Relaxed structures from a DFT study of an interstitial O2 molecule in amorphous In-Ga oxide (In:Ga = 2:1)

They can include metastable forms and reference structures, such as a clean host or a free molecule. Learned potentials proposed many of the starting structures, and made any amorphous part.

A periodic cell (Ga24In48O110, charge -2), relaxed in HSE06:
182
Lattice="13.1881 0 0 0 13.1881 0 0 0 13.1881" pbc="T T T"
In 8.376 0.988 0.247
In 2.403 0.823 0.252
O 11.988 10.536 0.315
O 7.49 7.371 0.362
In 0.806 10.957 0.392
O 2.719 11.925 0.433
O 10.51 8.197 0.52
O 10.213 12.79 0.508
O 2.451 6.981 0.699
O 12.023 3.138 0.797
Ga 4.395 11.175 0.773
O 3.881 3.726 0.943
Ga 0.631 7.02 0.939
Ga 8.772 8.538 0.948
O 8.117 10.255 0.949
In 10.137 4.018 1.046
In 11.765 1.026 1.148
O 6.474 2.067 1.315
Ga 0.303 4.036 1.326
O 0.681 0.598 1.424
O 7.516 4.848 1.43
O 0.381 8.763 1.518
Ga 11.711 9.239 1.61
O 9.671 2.112 1.714
O 12.819 5.755 1.81
O 5.591 8.438 1.844
O 7.729 13.004 1.857
O 3.621 0.921 2.042
In 9.415 11.851 2.219
In 5.788 0.308 2.438
Ga 6.889 3.461 2.444
In 6.767 6.681 2.39
In 3.544 7.641 2.406
O 5.236 11.424 2.382
O 0.666 11.264 2.59
O 1.451 3.742 2.676
O 4.727 6.017 2.654
O 3.091 9.637 2.695
O 10.11 5.163 2.797
O 8.288 8.246 2.757
In 6.765 10 2.814
In 3.363 2.916 2.884
O 10.839 10.367 2.878
O 10.963 0.026 3.008
O 11.553 7.961 3.102
In 1.835 13.065 3.124
Ga 11.594 6.139 3.229
O 5.326 3.477 3.486
In 1.105 9.338 3.51
O 12.164 2.483 3.591
In 9.975 1.863 3.754
O 1.904 7.395 3.825
O 7.936 3.056 3.911
O 8.386 10.839 3.856
In 12.134 11.814 4.021
In 9.846 8.744 4.056
O 6.954 5.757 4.206
Ga 3.872 10.345 4.2
O 5.684 0.708 4.449
O 2.477 1.518 4.44
Ga 4.94 5.256 4.362
O 3.19 12.002 4.422
In 1.082 4.415 4.635
In 8.88 5.015 4.641
O 5.554 9.772 4.642
O 3.156 4.354 4.697
O 12.576 5.593 4.684
O 12.858 2.729 4.842
O 0.509 12.916 4.834
O 8.989 0.548 5.093
O 9.927 6.811 5.076
O 13.148 10.173 5.075
In 6.302 2.542 5.231
O 10.16 3.421 5.17
O 4.564 6.787 5.473
O 2.67 9.629 5.508
In 4.008 0.272 5.656
Ga 1.016 1.292 5.745
In 8.97 11.631 5.73
In 2.644 7.472 5.795
O 11.035 11.809 5.905
O 9.78 9.401 6.018
O 5.511 4.368 6.05
Ga 11.463 2.941 6.338
Ga 6.275 9.562 6.313
In 1.444 11.275 6.293
O 1.463 5.78 6.547
O 7.154 8.014 6.474
In 12.56 6.292 6.592
Ga 8.979 1.276 6.741
O 4.614 2.006 6.677
In 3.477 3.75 6.713
In 11.735 9.934 6.737
O 7.179 11.13 6.666
O 2.183 0.018 6.832
O 1.542 2.848 6.752
In 6.129 6.217 6.803
O 12.478 1.35 6.915
O 8.169 5.406 6.854
In 9.165 7.49 6.912
O 7.368 2.126 7.041
O 12.839 8.217 7.218
O 12.213 4.189 7.537
O 4.834 12.504 7.504
O 10.046 2.517 7.564
O 9.332 12.95 7.714
O 2.878 7.733 7.845
O 12.938 11.394 7.805
O 10.9 6.616 7.958
In 11.521 12.956 8.035
In 8.415 3.781 8.136
O 5.397 9.681 8.103
O 2.368 10.687 8.294
Ga 6.305 11.571 8.273
In 5.69 1.696 8.411
In 0.279 2.571 8.448
O 3.768 4.76 8.482
Ga 3.535 9.274 8.528
In 2.101 5.963 8.672
O 10.928 9.464 8.676
In 3.098 12.727 8.747
O 5.816 6.592 8.854
O 8.638 8.157 8.9
Ga 11.408 5.078 9.04
Ga 12.062 7.957 9.022
O 6.638 3.403 9.346
O 13.121 6.114 9.26
O 6.525 0.005 9.376
O 7.811 10.906 9.408
O 3.922 1.383 9.547
O 9.552 4.916 9.485
O 12.179 1.294 9.58
In 6.67 8.306 9.607
Ga 9.568 10.155 9.658
In 0.583 10.944 9.747
O 1.264 12.955 9.663
O 1.531 3.476 9.796
O 10.532 11.977 9.845
In 8.643 13.013 9.757
O 8.948 1.955 9.913
Ga 9.224 6.707 9.935
O 0.164 8.922 9.938
In 5.27 5.073 10.192
O 3.49 8.809 10.311
O 4.079 11.711 10.438
O 11.883 4.026 10.518
O 10.873 7.242 10.586
Ga 2.864 2.391 10.742
O 2.161 6.173 10.85
O 7.708 6.673 10.895
Ga 0.089 0.521 11.001
In 10.75 2.353 11
Ga 7.663 2.794 11
In 0.488 4.849 11.117
In 1.507 8.072 11.213
In 5.304 0.009 11.261
O 3.939 3.833 11.315
O 6.397 9.308 11.361
Ga 3.52 10.28 11.416
O 9.508 10.077 11.512
O 12.965 11.913 11.512
O 1.444 1.594 11.739
O 6.644 4.171 11.807
O 8.424 12.723 11.802
O 6.648 1.521 11.857
O 1.695 10.038 11.852
In 10.896 11.689 12.045
O 4.906 6.324 12.093
In 7.572 10.866 12.142
O 11.794 1.012 12.157
O 3.983 1.312 12.223
O 9.117 2.847 12.378
Ga 11.127 7.015 12.391
O 13.002 6.991 12.422
In 7.908 5.557 12.618
O 10.024 5.576 12.823
In 5.567 8.108 12.84
O 5.749 11.903 12.837
In 5.271 2.846 12.899
In 3.237 5.268 12.859
O 1.239 4.495 12.983
O 4.139 9.619 13.02
